Relaxed structures: amorphous SiO2/HfO2 with an oxide layer of 75% Al and 25% Th

Each slab has the added oxide between SiO2 below and HfO2 above. Learned potentials melted, quenched and relaxed it. DFT then relaxed only its middle, for up to 12 steps.

A slab (Al6Hf24O109Si24Th2), relaxed in r2SCAN:
165
Lattice="10.5 0 0 0 10.5 0 0 0 29" pbc="T T F"
O 2.121 7.28 5.349
O 0.8 4.905 5.365
O 0.813 2.128 5.71
O 10.127 7.461 5.72
O 3.674 9.359 5.654
O 4.831 1.484 5.758
O 3.021 3.514 5.826
Si 0.868 6.426 5.933
O 6.137 9.443 5.989
Si 1.425 3.586 6.113
O 0.05 10.174 6.123
Si 4.831 10.38 6.233
Si 3.241 7.932 6.321
Si 4.372 2.923 6.514
O 5.405 4.219 6.499
O 4.287 6.705 6.505
O 6.742 6.724 6.742
Si 9.913 8.779 6.674
Si 0.687 0.964 6.86
O 8.355 8.876 6.904
Si 6.857 8.357 6.985
Si 5.452 5.758 7.112
O 2.126 0.716 7.603
O 1.055 6.288 7.551
O 1.073 3.748 7.689
O 2.691 8.242 7.838
O 4.603 10.493 7.825
O 10.264 1.556 8.084
O 4.023 2.496 8.057
O 0.096 8.623 8.136
Si 1.317 7.613 8.441
Si 3.498 0.993 8.455
O 6.269 8.581 8.471
O 5.309 5.519 8.719
Si 0.381 2.865 8.843
O 9.733 3.706 9.584
O 1.581 2.626 9.859
O 3.342 0.708 10.017
O 1.352 7.265 10.01
Si 6.248 8.347 10.096
Si 4.745 5.952 10.192
O 4.836 7.579 10.362
O 3.23 5.557 10.595
O 7.398 7.326 10.712
Si 2.495 1.796 10.861
O 6.342 9.674 11.043
Si 9.844 4.147 11.139
O 5.841 5.31 11.21
Si 1.833 6.217 11.163
O 0.702 5.035 11.358
O 8.508 4.985 11.443
O 3.486 2.803 11.586
Si 7.253 5.976 11.645
O 1.47 1.03 11.819
O 9.828 2.702 11.951
O 5.697 1.495 12.099
Si 6.185 10.496 12.439
O 2.042 7.004 12.574
Si 0.377 1.754 12.754
Si 4.541 2.441 12.771
O 7.564 0.108 13.326
O 7.265 6.268 13.262
O 4.985 3.85 13.383
O 5.203 9.693 13.527
O 10.439 0.445 13.632
O 1.107 2.807 13.726
O 3.788 1.573 13.881
O 10.008 5.022 13.992
O 2.282 9.856 14.383
Si 0.807 4.195 14.484
Al 4.06 4.735 14.513
O 2.253 4.987 14.466
Al 8.394 5.534 14.487
Al 3.941 0.048 14.701
O 4.474 6.469 14.662
Th 2.387 7.445 14.711
Si 7.588 0.759 14.854
Si 0.801 10.341 14.85
O 6.252 1.607 15.089
Th 6.225 7.974 15.084
O 8.831 1.71 15.156
O 8.407 7.166 15.303
O 0.232 8.941 15.491
O 7.668 4.638 15.784
O 4.274 8.967 15.753
O 7.535 9.904 15.838
O 0.476 3.665 16.009
O 4.296 3.916 16.024
Al 5.092 2.327 16.133
O 0.751 6.521 16.076
O 0.84 0.833 16.159
Al 9.815 7.517 16.21
Al 9.986 2.109 16.348
O 3.993 0.906 16.352
O 2.776 6.132 17.506
Hf 0.946 5.073 17.569
O 9.432 5.844 17.648
O 6.099 8.443 17.578
O 9.37 0.597 17.695
O 5.905 3.081 17.652
O 9.247 3.115 17.654
Hf 7.712 4.616 17.737
O 5.947 5.781 17.691
O 9.471 8.462 17.704
O 2.395 8.959 17.73
Hf 4.353 9.868 17.708
O 6.056 0.475 17.881
O 2.413 3.627 17.898
Hf 0.588 9.87 17.934
Hf 4.246 4.69 18.01
Hf 7.713 9.918 18.046
O 0.897 0.95 19.091
O 3.944 0.958 19.084
Hf 5.997 7.194 19.247
Hf 2.576 7.415 19.21
Hf 5.951 1.934 19.312
Hf 9.406 2.05 19.322
Hf 2.411 2.271 19.33
O 0.845 6.245 19.279
Hf 9.44 7.14 19.334
O 7.716 6.086 19.448
O 4.209 6.177 19.547
O 7.74 0.834 19.6
O 4.287 8.721 19.593
O 7.662 3.379 19.664
O 4.282 3.45 19.721
O 7.738 8.629 19.686
O 0.632 8.759 19.692
O 0.587 3.413 19.758
O 2.453 2.305 21.37
O 5.95 2.307 21.372
O 9.452 2.302 21.374
O 2.452 7.554 21.386
O 5.951 7.555 21.387
O 9.451 7.551 21.385
O 2.452 4.832 21.571
O 5.957 4.832 21.576
O 9.454 4.83 21.572
O 2.453 10.08 21.574
O 5.955 10.08 21.576
O 9.453 10.074 21.579
Hf 0.703 3.717 21.856
Hf 4.203 3.72 21.856
Hf 7.705 3.717 21.86
Hf 0.704 8.965 21.87
Hf 4.203 8.967 21.87
Hf 7.702 8.965 21.872
Hf 2.454 1.056 22.956
Hf 5.954 1.055 22.957
Hf 9.454 1.051 22.958
Hf 2.454 6.298 22.965
Hf 5.955 6.301 22.967
Hf 9.455 6.298 22.965
O 0.706 2.346 23.327
O 4.2 2.348 23.327
O 7.699 2.344 23.329
O 0.704 7.593 23.341
O 4.202 7.593 23.341
O 7.699 7.592 23.343
O 0.703 5.152 23.387
O 4.203 5.153 23.386
O 7.709 5.151 23.39
O 0.704 10.407 23.388
O 4.204 10.409 23.387
O 7.704 10.406 23.392

A slab (Al6Hf24O109Si24Th2), relaxed in r2SCAN:
165
Lattice="10.5 0 0 0 10.5 0 0 0 29" pbc="T T F"
O 8.537 1.519 5.297
O 7.627 9.33 5.333
O 7.318 6.586 5.399
O 9.685 7.836 5.529
O 0.241 3.421 5.639
O 8.149 4.062 5.572
O 1.026 5.926 5.803
O 5.529 4.662 5.943
Si 7.677 0.293 6.027
Si 9.214 2.897 5.956
Si 8.112 7.9 5.963
Si 7.079 5.138 6.133
O 2.837 4.144 6.191
Si 1.261 4.443 6.441
Si 0.442 7.311 6.381
O 6.146 0.677 6.461
O 1.574 8.473 6.647
Si 4.309 4.074 6.869
O 4.557 2.524 7.181
O 8.451 0.153 7.445
O 9.367 2.627 7.554
O 7.882 7.853 7.584
O 7.405 5.312 7.725
Si 5.653 1.527 7.78
O 10.353 6.924 7.832
O 3.285 7.091 7.945
Si 2.449 8.462 8.031
O 0.984 4.418 8.06
Si 8.473 1.536 8.314
O 4.376 4.827 8.304
O 7.002 2.208 8.383
O 3.362 9.729 8.379
Si 7.291 6.694 8.573
O 5.745 7.101 8.721
Si 4.351 6.326 8.88
O 5.164 0.743 9.079
O 1.419 8.436 9.286
Si 0.203 7.394 9.378
Si 0.721 4.514 9.625
Si 3.813 0.126 9.663
O 9.088 1.288 9.798
O 2.655 1.242 9.859
O 7.907 6.306 9.989
O 0.634 6.03 10.129
O 9.896 3.742 10.176
O 2.007 3.805 10.289
O 9.6 8.1 10.345
O 3.92 6.203 10.403
Si 2.171 2.346 10.913
Si 9.691 2.307 10.895
O 4.2 10.04 11.143
Si 8.484 7.245 11.166
O 0.688 1.887 11.485
O 7.269 8.163 11.732
Al 4.439 5.694 11.943
O 3.262 2.564 12.078
O 5.772 1.403 12.332
O 8.824 2.337 12.268
O 5.755 4.632 12.271
O 9.023 6.335 12.367
Si 4.845 0.113 12.548
O 4.874 7.27 12.713
Si 6.273 8.048 13.004
O 10.468 10.114 13.055
O 3.115 5.597 13.155
Th 6.729 3.08 13.332
O 5.753 9.531 13.349
O 2.226 8.491 13.422
O 3.626 0.542 13.596
Si 3.233 2.104 13.639
Al 3.377 7.27 13.907
Si 0.868 9.122 13.988
Th 10.213 1.525 14.093
O 1.717 2.604 14.052
O 7.114 7.289 14.208
O 0.108 4.979 14.316
Hf 9.279 6.43 14.305
O 4.125 3.028 14.601
Hf 1.991 4.709 14.592
O 10.339 7.99 14.576
O 8.675 2.912 14.943
O 1.134 10.201 15.206
O 2.228 6.611 15.336
O 4.562 7.427 15.291
O 6.358 2.014 15.375
O 5.691 4.728 15.585
O 8.274 5.718 15.986
Hf 6.255 6.488 15.954
Al 5.196 3.092 16.163
O 8.683 0.774 16.397
Al 7.811 2.366 16.427
O 2.322 4.217 16.471
O 1.714 1.668 16.682
O 8.191 8.51 16.781
Hf 3.202 7.205 16.928
Al 1.609 10.426 16.897
Si 8.903 9.92 17.177
O 2.86 9.146 17.283
Si 2.431 2.918 17.402
Al 8.791 5.073 17.548
O 0.011 9.694 17.506
O 4.07 2.689 17.588
O 6.54 3.076 17.584
O 5.073 6.762 17.661
O 9.229 3.387 17.781
O 9.986 6.343 18.082
O 5.338 9.882 18.368
O 7.424 5.89 18.476
O 2.383 6.236 18.47
Hf 8.472 7.656 18.624
O 1.727 3.228 18.836
O 8.474 9.898 18.789
O 1.854 0.364 18.866
Hf 3.508 9.73 19.235
Hf 5.486 2.711 19.32
Hf 10.409 3.011 19.429
Hf 5.647 6.502 19.576
Hf 0.872 6.561 19.618
Hf 0.296 9.916 19.628
O 7.032 1.561 19.729
O 1.754 8.462 19.774
Hf 6.6 10.165 19.775
O 7.008 8.038 19.892
O 4.965 4.62 19.978
O 4.406 1.042 20.081
O 9.938 1.196 20.13
O 10.063 4.794 20.15
O 4.39 8.064 20.121
O 9.822 8.053 20.085
O 5.791 2.914 21.731
O 5.789 6.418 21.733
O 5.789 9.925 21.729
O 0.544 2.909 21.751
O 0.542 6.414 21.754
O 0.543 9.916 21.753
O 3.262 2.916 21.935
O 8.516 2.911 21.939
O 3.26 6.418 21.931
O 8.517 6.414 21.941
O 3.26 9.917 21.933
O 8.516 9.913 21.937
Hf 4.379 1.167 22.213
Hf 9.634 1.162 22.233
Hf 4.378 4.667 22.214
Hf 9.631 4.662 22.236
Hf 4.377 8.169 22.212
Hf 9.632 8.165 22.236
Hf 1.798 2.913 23.333
Hf 7.039 2.912 23.32
Hf 1.798 6.415 23.334
Hf 7.039 6.415 23.32
Hf 1.798 9.915 23.334
Hf 7.039 9.916 23.318
O 0.503 1.167 23.71
O 5.747 1.171 23.69
O 0.501 4.664 23.71
O 2.946 4.666 23.748
O 5.746 4.669 23.687
O 0.502 8.166 23.711
O 2.947 8.165 23.75
O 5.747 8.174 23.683
O 2.947 1.164 23.751
O 8.189 1.161 23.752
O 8.185 4.662 23.751
O 8.187 8.165 23.753

A slab (Al6Hf24O109Si24Th2), relaxed in r2SCAN:
165
Lattice="10.5 0 0 0 10.5 0 0 0 29" pbc="T T F"
O 0.289 7.352 5.395
O 8.168 8.371 5.394
O 5.524 9.154 5.525
O 7.539 0.433 5.553
O 8.546 5.795 5.603
O 2.95 8.216 5.6
O 7.878 3.098 5.929
Si 9.219 7.242 5.928
Si 7.068 9.426 5.995
O 3.415 0.221 6.256
O 9.895 1.526 6.322
O 10.325 4.081 6.3
Si 1.636 7.568 6.321
Si 4.06 9.236 6.255
Si 8.265 1.59 6.431
O 1.94 2.366 6.449
Si 8.732 4.411 6.422
Si 0.412 2.685 6.865
O 2.099 6.208 7.094
Si 2.875 1.327 7.299
O 9.375 7.399 7.545
O 1.203 8.597 7.511
O 7.112 9.356 7.627
O 4.313 8.902 7.806
O 4.19 2.051 7.945
O 7.849 1.303 8.009
O 8.316 4.594 7.965
Si 10.303 8.498 8.309
O 9.588 9.929 8.259
O 1.874 0.763 8.489
O 0.317 2.795 8.494
O 5.764 4.244 8.495
O 3.12 4.274 8.519
Si 2.657 5.803 8.569
Si 8.041 10.284 8.595
Si 4.426 3.384 8.848
O 3.954 6.67 9.025
Si 7.247 4.301 9.157
Si 4.445 8.147 9.158
Si 0.93 1.669 9.519
O 1.67 6.121 9.774
O 0.12 8.208 9.83
O 7.472 2.967 10.047
O 7.287 5.533 10.211
O 7.91 10.167 10.184
O 10.288 0.876 10.315
O 4.396 2.959 10.415
O 5.007 8.907 10.377
O 1.891 2.335 10.622
O 9.8 5.88 10.564
Si 0.532 6.878 10.658
Si 9.082 0.255 11.229
O 3.682 0.507 11.206
Si 3.33 2.104 11.341
Si 8.454 5.572 11.37
Si 7.704 2.879 11.68
Si 4.436 9.701 11.794
O 8.359 1.454 12.022
O 8.719 4.101 12.008
O 0.894 7.35 12.123
O 9.62 9.645 12.231
O 3.373 8.584 12.301
O 6.39 3.15 12.548
O 8.038 6.609 12.485
O 3.3 2.61 12.868
O 5.543 9.994 12.861
O 3.872 6.054 13.187
Hf 0.342 8.716 13.477
Si 3.508 7.56 13.582
Th 4.95 4.135 13.884
O 1.431 10.322 13.941
Al 7.953 6.556 14.185
O 2.102 7.684 14.45
O 4.707 8.263 14.522
O 5.191 1.439 14.579
O 9.363 7.757 14.621
O 6.272 6.156 14.651
Al 5.253 10.098 14.665
O 0.628 2.836 14.839
Th 2.391 1.507 15.007
O 8.621 1.725 15.029
Al 6.88 1.628 15.126
O 8.508 5.551 15.509
O 6.824 10.303 15.601
Si 9.969 2.175 15.748
O 6.617 3.321 15.71
O 3.703 3.603 15.652
Al 5.318 7.114 15.759
O 3.936 10.123 16
O 3.764 6.382 16.147
Al 2.071 7.006 16.118
O 0.614 6.022 16.166
Al 9.565 6.824 16.211
O 0.384 0.906 16.339
Hf 7.505 4.483 17.02
O 9.537 3.171 17.061
O 6.139 7.982 17.058
O 1.635 8.35 17.219
O 9.241 8.363 17.272
Hf 3.75 4.592 17.376
Hf 7.348 9.675 17.505
O 1.996 3.343 17.598
O 5.776 5.435 17.57
Si 3.936 10.095 17.635
O 2.498 0.461 17.806
O 9.115 5.817 17.83
Hf 0.369 9.929 17.828
O 5.474 0.271 17.946
O 8.964 0.371 17.865
Hf 0.454 4.725 18.005
O 2.226 5.837 17.972
O 7.356 3.113 18.564
O 3.879 8.735 18.573
O 4.27 3.265 18.791
Hf 5.791 7.107 19.042
Hf 9.093 2.034 19.098
Hf 2.184 2.056 19.162
Hf 9.121 7.365 19.231
Hf 2.19 7.48 19.165
O 7.368 8.568 19.208
Hf 5.673 1.896 19.263
O 0.221 3.313 19.427
O 0.363 8.627 19.42
O 0.485 0.818 19.459
O 0.408 6.107 19.626
O 7.419 0.904 19.745
O 7.403 6.099 19.697
O 3.987 6.339 19.66
O 3.88 0.972 19.783
O 2.168 2.058 21.312
O 5.665 2.054 21.311
O 9.168 2.052 21.311
O 2.161 7.306 21.306
O 5.668 7.303 21.308
O 9.17 7.303 21.308
O 2.166 4.779 21.502
O 5.668 4.778 21.502
O 9.167 4.774 21.498
O 2.168 10.031 21.503
O 5.667 10.027 21.5
O 9.167 10.027 21.499
Hf 0.418 0.647 21.794
Hf 3.918 0.648 21.794
Hf 7.418 0.645 21.793
Hf 0.416 5.897 21.79
Hf 3.917 5.895 21.79
Hf 7.419 5.894 21.791
Hf 2.167 3.312 22.895
Hf 5.667 3.31 22.893
Hf 9.167 3.31 22.893
Hf 2.166 8.56 22.891
Hf 5.667 8.56 22.89
Hf 9.167 8.559 22.891
O 0.417 2.019 23.266
O 3.918 2.02 23.267
O 7.417 2.018 23.262
O 0.415 4.461 23.32
O 3.916 4.462 23.32
O 7.419 4.461 23.321
O 0.417 7.268 23.264
O 3.913 7.27 23.258
O 7.419 7.268 23.261
O 0.416 9.711 23.32
O 3.917 9.71 23.32
O 7.416 9.71 23.319

A slab (Al6Hf24O109Si24Th2), relaxed in r2SCAN:
165
Lattice="10.5 0 0 0 10.5 0 0 0 29" pbc="T T F"
O 8.62 4.161 5.292
O 0.747 5.16 5.45
O 5.714 4.137 5.484
O 2.702 7.331 5.577
O 5.277 7.773 5.763
O 3.892 2.138 5.912
O 7.341 6.293 5.901
Si 7.195 4.681 5.962
Si 10.064 4.243 6.111
O 3.81 9.864 6.089
O 3.202 4.806 6.2
Si 2.022 5.938 6.166
Si 4.367 3.67 6.334
Si 3.845 8.242 6.331
O 0.061 2.708 6.46
O 7.486 8.92 6.55
Si 6.628 7.547 6.617
O 9.301 0.423 6.73
Si 3.911 0.792 6.87
Si 8.727 9.537 7.381
O 7.202 4.192 7.5
O 1.394 6.51 7.549
O 9.757 8.275 7.463
Si 9.943 1.676 7.585
O 9.688 4.899 7.563
O 2.667 0.768 7.88
O 5.21 1.019 7.866
O 4.679 3.568 7.924
O 3.847 7.892 7.935
O 6.277 7.185 8.184
Si 0.535 7.675 8.27
Si 8.517 4.153 8.42
O 8.979 2.593 8.536
O 1.433 8.998 8.513
O 0.371 0.977 8.716
O 8.257 10.079 8.831
Si 1.675 0.043 8.917
Si 5.148 2.332 8.852
Si 4.896 7.31 9.042
O 6.692 2.015 9.503
O 10.317 7.353 9.711
Si 7.788 0.85 9.796
O 8.413 4.86 9.828
O 4.438 6.158 10.026
O 5.291 8.635 9.966
O 4.202 1.998 10.144
O 2.214 0.216 10.402
O 7.668 7.726 10.671
O 9.044 1.105 10.822
O 0.362 4.136 10.793
Si 9.287 7.581 10.958
Si 6.473 8.737 11.037
Si 9.409 4.7 11.139
O 7.163 10.275 11.057
Si 3.21 1.206 11.244
Si 3.908 6.197 11.61
O 2.663 5.273 11.707
O 9.535 9.04 11.715
O 9.445 6.224 11.811
Si 8.734 10.443 11.936
O 2.405 2.352 12.018
Al 1.628 3.953 12.002
O 3.526 7.762 11.96
O 8.674 3.641 12.08
O 3.93 0.033 12.202
O 5.108 5.647 12.536
O 5.86 8.728 12.534
Si 4.228 9.001 12.753
O 8.508 0.461 13.399
O 0.819 4.464 13.548
O 7.282 5.06 13.897
Si 5.643 5.138 13.99
Th 9.269 3.102 14.059
O 3.925 8.794 14.338
O 4.891 3.81 14.507
O 5.572 6.562 14.94
O 0.478 7.48 14.878
O 0.524 2.256 15.059
Hf 1.001 5.67 15.142
O 5 0.765 15.214
O 7.524 2.246 15.155
O 8.343 8.159 15.297
Hf 7.734 6.224 15.499
O 9.453 5.13 15.616
Al 3.789 10.053 15.603
Th 7.416 10.465 15.626
O 2.214 0.222 15.659
Al 4.588 2.482 15.653
O 2.873 6.172 15.842
Al 10.074 8.651 15.772
O 9.64 10.368 15.831
Al 4.277 7.298 15.936
Si 1.644 1.674 16.053
O 2.912 2.706 16.216
O 6.612 4.693 16.36
Al 7.182 2.969 16.704
O 4.318 8.893 16.861
O 5.593 2.332 17.168
O 0.947 5.034 17.171
O 0.384 8.802 17.416
O 8.179 1.414 17.453
O 0.856 1.537 17.515
O 7.988 6.507 17.638
O 4.715 6.604 17.596
O 8.043 9.359 17.708
Hf 2.896 5.304 17.874
Hf 9.738 0.098 17.956
O 8.121 3.851 17.954
Hf 9.675 5.223 18.124
O 4.472 4.217 18.31
Hf 6.221 5.283 18.287
O 2.588 6.874 18.989
Hf 4.548 8.193 19.138
Hf 4.831 2.405 19.238
Hf 7.942 8.059 19.212
O 9.942 6.814 19.255
Hf 1.051 8.16 19.256
O 3.023 1.582 19.362
Hf 1.271 2.443 19.373
Hf 8.108 2.409 19.418
O 9.875 1.413 19.55
O 2.239 4.184 19.491
O 6.439 1.387 19.622
O 6.283 6.823 19.554
O 9.895 4.018 19.689
O 2.812 9.243 19.702
O 6.177 9.236 19.658
O 9.787 9.345 19.713
O 6.416 3.948 19.796
O 1.044 2.9 21.371
O 4.542 2.905 21.368
O 8.051 2.9 21.37
O 1.047 8.149 21.378
O 8.055 8.148 21.379
O 4.546 8.153 21.376
O 1.043 0.177 21.574
O 4.544 0.179 21.568
O 8.047 0.175 21.572
O 1.045 5.427 21.571
O 4.547 5.431 21.564
O 8.047 5.428 21.568
Hf 2.796 4.317 21.852
Hf 6.296 4.318 21.851
Hf 9.796 4.315 21.856
Hf 2.793 9.565 21.861
Hf 6.294 9.566 21.86
Hf 9.796 9.563 21.865
Hf 1.044 1.654 22.959
Hf 4.543 1.655 22.953
Hf 8.045 1.652 22.957
Hf 1.047 6.9 22.963
Hf 4.548 6.901 22.958
Hf 8.049 6.899 22.962
O 2.793 2.95 23.327
O 6.293 2.948 23.323
O 9.794 2.948 23.332
O 2.795 8.197 23.335
O 6.298 8.197 23.332
O 9.799 8.195 23.341
O 2.794 0.509 23.383
O 6.292 0.508 23.381
O 9.793 0.506 23.387
O 2.8 5.754 23.38
O 6.296 5.755 23.379
O 9.796 5.753 23.384

A slab (Al6Hf24O109Si24Th2), relaxed in r2SCAN:
165
Lattice="10.5 0 0 0 10.5 0 0 0 29" pbc="T T F"
O 6.755 5.609 5.475
O 3.919 6.022 5.466
O 9.316 6.219 5.483
O 10.026 8.776 5.482
O 8.464 3.611 5.65
O 1.366 6.71 5.648
O 8.96 0.891 5.864
Si 8.218 5.173 6.049
Si 10.4 7.28 6.05
Si 5.292 5.45 6.149
O 2.693 2.35 6.162
O 5.055 3.831 6.216
O 0.951 0.298 6.33
Si 9.948 10.167 6.332
Si 2.692 6.386 6.5
Si 8.991 2.382 6.569
Si 4.161 2.634 6.834
O 0.071 2.704 6.841
O 4.995 1.237 6.857
Si 1.38 1.749 6.928
O 3.12 7.67 7.394
O 5.401 6.365 7.516
O 5.299 9.043 7.468
O 2.547 5.173 7.593
O 8.339 5.241 7.668
O 10.437 7.407 7.681
O 9.418 9.768 7.83
O 8.08 2.36 7.923
Si 5.199 0.071 7.983
Si 4.609 7.704 8.051
O 3.86 3.095 8.356
O 1.715 1.569 8.491
O 6.625 0.3 8.691
Si 9.597 8.398 8.68
Si 3.162 4.442 8.921
O 8.208 7.57 8.949
O 3.906 0.121 8.961
Si 8.342 5.941 9.109
Si 7.566 1.496 9.179
Si 2.492 0.619 9.611
O 4.913 7.602 9.632
O 4.335 5.156 9.749
O 6.912 5.571 9.766
O 1.829 9.642 9.763
O 1.92 4.393 9.952
O 9.489 5.361 10.075
O 10.131 8.548 10.176
O 8.689 0.984 10.296
O 6.898 2.496 10.335
Si 5.495 6.178 10.251
O 1.682 7.044 10.593
Si 1.133 8.587 10.751
O 2.475 1.313 11.106
Si 1.796 5.518 11.111
Si 8.073 2.046 11.402
Si 9.531 4.757 11.582
O 9.19 3.183 11.707
O 5.677 6.39 11.808
O 0.572 4.966 12.044
O 3.119 5.436 12.023
O 1.213 9.06 12.274
O 8.62 5.545 12.622
O 7.539 1.415 12.78
Al 5.912 7.262 13.232
Th 1.937 1.443 13.327
O 5.776 8.925 13.417
Si 3.226 5.79 13.604
Al 1.87 8.795 13.837
O 3.144 10.05 13.777
O 1.994 6.866 13.872
Si 8.58 6.151 14.079
O 4.496 6.656 14.197
O 0.33 0.247 14.293
Si 6.989 1.6 14.282
O 3.304 4.297 14.332
O 9.73 7.226 14.314
O 7.098 6.645 14.424
O 6.392 3.057 14.536
Al 4.778 9.745 14.521
O 0 2.655 14.731
O 5.732 0.722 14.79
O 8.841 4.931 15.164
Al 0.667 6.911 15.184
O 8.337 1.234 15.268
Si 10.02 1.167 15.331
O 2.963 1.859 15.396
Hf 4.604 3.284 15.508
O 1.31 8.562 15.511
O 0.908 5.3 15.799
Al 10.209 3.977 15.864
Al 4.74 6.957 15.913
O 4.176 8.697 15.856
O 5.228 5.179 16.104
O 0.238 0.912 16.802
Th 7.358 5.212 17.005
O 8.78 3.281 17.119
O 3.398 6.71 17.108
O 5.976 3.031 17.213
O 5.981 7.296 17.231
O 0.795 3.489 17.338
O 3.386 3.615 17.271
O 8.609 7.214 17.265
Hf 2.395 8.578 17.267
Hf 2.205 1.83 17.386
O 8.561 10.367 17.412
O 2.952 10.488 17.48
O 6.058 10.451 17.506
O 0.962 7.021 17.568
Hf 7.427 1.583 17.699
Hf 2.046 5.207 17.705
Hf 7.426 8.779 17.849
Hf 10.092 0.023 18.81
O 8.951 5.216 18.849
Hf 9.962 3.435 18.907
Hf 4.792 3.473 18.896
Hf 4.774 6.883 18.923
Hf 9.93 7.032 18.862
O 3.687 8.583 18.943
Hf 4.608 10.461 18.876
O 3.64 1.792 18.968
O 0.955 8.996 19.058
O 0.947 1.69 19.221
O 8.827 1.721 19.166
O 3.596 5.225 19.176
O 6.16 5.201 19.174
O 8.885 8.758 19.292
O 6.172 1.762 19.361
O 0.915 5.128 19.359
O 6.162 8.646 19.407
O 5.042 3.469 20.975
O 10.292 3.475 20.973
O 5.044 6.974 20.977
O 10.296 6.967 20.975
O 5.038 10.468 20.974
O 10.289 10.473 20.972
O 2.317 3.469 21.17
O 7.567 3.47 21.169
O 2.322 6.968 21.168
O 7.569 6.967 21.17
O 2.313 10.468 21.168
O 7.563 10.47 21.171
Hf 1.199 1.719 21.455
Hf 6.449 1.72 21.458
Hf 1.201 5.22 21.459
Hf 6.453 5.219 21.459
Hf 1.202 8.717 21.455
Hf 6.45 8.718 21.459
Hf 3.785 3.466 22.558
Hf 9.036 3.469 22.558
Hf 3.788 6.968 22.56
Hf 9.038 6.968 22.558
Hf 3.784 10.467 22.557
Hf 9.034 10.469 22.556
O 5.076 1.718 22.927
O 10.326 1.721 22.924
O 5.079 5.216 22.928
O 10.33 5.219 22.93
O 5.079 8.72 22.932
O 10.328 8.721 22.923
O 2.635 1.716 22.984
O 7.886 1.721 22.985
O 2.638 5.219 22.988
O 7.889 5.218 22.987
O 2.637 8.717 22.984
O 7.888 8.717 22.985

A slab (Al6Hf24O109Si24Th2), relaxed in r2SCAN:
165
Lattice="10.5 0 0 0 10.5 0 0 0 29" pbc="T T F"
O 10.09 9.16 5.314
O 9.346 1.275 5.398
O 10.116 6.56 5.383
O 9.196 4.045 5.53
O 2.081 8.043 5.623
Si 0.441 7.893 5.895
O 7.469 5.895 6.064
Si 9.2 10.285 6.09
Si 9.087 5.543 6.175
O 4.703 9.292 6.214
O 7.614 9.796 6.186
Si 9.341 2.633 6.319
O 5.853 1.203 6.38
O 4.55 5.86 6.37
Si 3.198 8.731 6.696
Si 6.062 10.117 6.725
O 5.995 3.833 6.841
Si 6.083 5.442 6.837
O 0.166 2.857 7.221
Si 6.465 2.39 7.323
O 8.076 2.392 7.299
O 2.293 9.936 7.29
O 0.282 7.858 7.537
O 10.027 10.475 7.495
O 1.754 5.787 7.638
Si 3.392 6.002 7.572
O 9.614 5.577 7.751
O 3.493 7.612 7.848
Si 1.002 10.329 8.19
O 6.267 6.156 8.28
Si 0.398 6.431 8.347
O 6.15 9.936 8.342
O 3.85 4.76 8.541
O 1.461 1.271 8.771
O 6.029 2.026 8.841
Si 0.568 2.601 8.763
O 1.481 3.847 9.229
Si 6.458 0.563 9.479
O 1.015 9.518 9.595
O 9.872 2.519 9.804
Si 2.991 4.134 9.756
Si 5.971 6.592 9.838
O 8.004 0.762 9.928
O 0.378 6.283 9.937
O 4.501 7.161 10.178
O 6.933 7.83 10.342
O 3.322 2.799 10.604
Si 8.661 2.024 10.729
O 7.595 3.233 10.731
O 6.1 5.304 10.841
O 2.808 5.354 10.838
O 5.764 10.34 10.765
Si 1.348 9.87 11.141
Al 1.038 5.265 11.235
Si 6.476 9.004 11.394
O 1.63 0.925 11.577
O 2.575 8.944 11.629
Si 6.682 4.083 11.726
Si 2.216 2.438 11.814
Hf 3.36 7.189 11.777
O 1.079 3.596 11.87
O 0.009 9.319 11.874
O 7.835 9.543 12.11
O 9.068 1.692 12.238
O 5.533 3.132 12.397
O 1.326 6.431 12.525
O 5.424 8.374 12.465
Si 9.247 9.308 12.819
O 7.548 4.624 12.981
O 3.094 2.487 13.19
O 9.085 7.887 13.636
Si 4.608 2.759 13.688
O 4.001 6.743 13.711
Al 9.229 1.622 13.951
O 9.715 10.369 14.047
Al 0.733 6.375 14.168
Al 5.297 7.922 14.157
O 5.133 1.55 14.599
O 4.704 4.112 14.662
O 9.852 5.363 14.718
O 6.738 6.951 14.701
O 0.022 2.378 14.839
O 7.392 9.472 14.799
O 7.746 1.985 14.894
Al 3.611 5.48 14.89
O 1.132 7.907 14.9
Si 7.999 7.983 14.871
O 1.9 5.14 14.955
Th 7.446 4.445 15.104
O 4.923 9.269 15.201
Hf 0.637 9.651 15.417
O 2.25 0.131 15.536
Hf 6.458 0.46 15.684
Hf 0.38 3.989 15.811
O 8.778 7.746 16.234
Al 3.691 9.967 16.195
O 4.181 6.246 16.359
O 9.017 3.995 16.71
O 4.735 0.49 17.219
O 3.147 8.722 17.305
O 0.077 9.466 17.309
O 7.535 0.25 17.401
O 6.547 4.351 17.351
Si 3.419 7.155 17.463
O 1.088 3.975 17.752
O 2.037 6.439 17.78
Hf 9.143 8.086 18.133
O 9.478 6.124 18.275
Hf 8.32 4.381 18.509
O 0.808 1.288 18.555
Th 4.693 4.053 18.65
O 4.438 6.93 18.767
O 7.313 7.765 18.818
O 8.626 2.542 19.029
O 3.254 2.351 19.126
Hf 0.931 9.94 19.096
Hf 4.49 0.678 19.228
Hf 7.775 0.831 19.243
O 5.889 2.172 19.23
Hf 0.843 6.003 19.257
Hf 1.252 2.954 19.393
O 0.352 7.924 19.354
O 9.439 10.058 19.744
O 6.331 5.183 19.847
O 10.09 4.422 19.923
O 2.55 4.73 19.898
Hf 5.907 7.235 19.933
O 6.108 10.001 19.895
O 2.833 10.06 19.859
O 1.006 0.9 21.517
O 4.517 0.895 21.522
O 8.017 0.899 21.519
O 1.001 6.147 21.514
O 4.516 6.144 21.516
O 8.005 6.15 21.517
O 1.006 3.624 21.708
O 4.509 3.618 21.706
O 8.007 3.623 21.71
O 1.012 8.874 21.704
O 4.514 8.871 21.709
O 8.012 8.872 21.714
Hf 2.758 4.737 21.995
Hf 6.258 4.741 22
Hf 9.755 4.742 21.998
Hf 2.762 9.99 22.001
Hf 6.265 9.99 22.003
Hf 9.762 9.994 22.001
Hf 1.007 2.157 23.099
Hf 4.51 2.156 23.101
Hf 8.009 2.156 23.1
Hf 1.008 7.407 23.094
Hf 4.511 7.404 23.098
Hf 8.011 7.404 23.102
O 2.759 0.865 23.468
O 6.266 0.866 23.472
O 9.762 0.866 23.475
O 2.758 3.306 23.526
O 6.255 3.308 23.529
O 9.757 3.308 23.527
O 2.759 6.115 23.46
O 6.26 6.115 23.474
O 9.756 6.116 23.47
O 2.759 8.554 23.526
O 6.259 8.556 23.531
O 9.765 8.557 23.527
